Relaxed crystal structures

RbKCl2 (Fm-3m), relaxed in r2SCAN+rVV10:
{"group": "Fm-3m", "cell": {"a": 7.633}, "sites": [["Rb", "4a", 0, 0, 0], ["K", "4b", 0.5, 0.5, 0.5], ["Cl", "8c", 0.25, 0.25, 0.25]]}

Cs2RbKCl4 (P4/mmm), relaxed in r2SCAN+rVV10:
{"group": "P4/mmm", "cell": {"a": 5.616, "c": 7.944}, "sites": [["Rb", "1a", 0, 0, 0], ["K", "1d", 0.5, 0.5, 0.5], ["Cs", "1c", 0.5, 0.5, 0], ["Cs", "1b", 0, 0, 0.5], ["Cl", "4i", 0, 0.5, 0.2529]]}
